Relaxed structures from a DFT study of the gas-phase silylation ZrCl4 + SiHCl3 → Zr(SiCl3)Cl3 + HCl

They can include metastable forms and fragments. Learned potentials proposed many of the starting structures.

The products' complex (7 Cl, 1 H, 1 Si and 1 Zr atoms, singlet), relaxed in ωB97X-D3(BJ):
10
pbc="F F F"
Zr -0.113 0.625 -1.182
Cl 0.429 2.905 -1.32
Cl -2.303 0.363 -1.878
Cl 2.283 0.623 0.281
Cl 1.077 -0.567 -2.78
Cl 0.654 -1.678 2.294
Si -0.686 -0.998 0.859
H 2.087 -0.376 1.088
Cl -2.42 -1.975 1.267
Cl -1.009 1.079 1.371
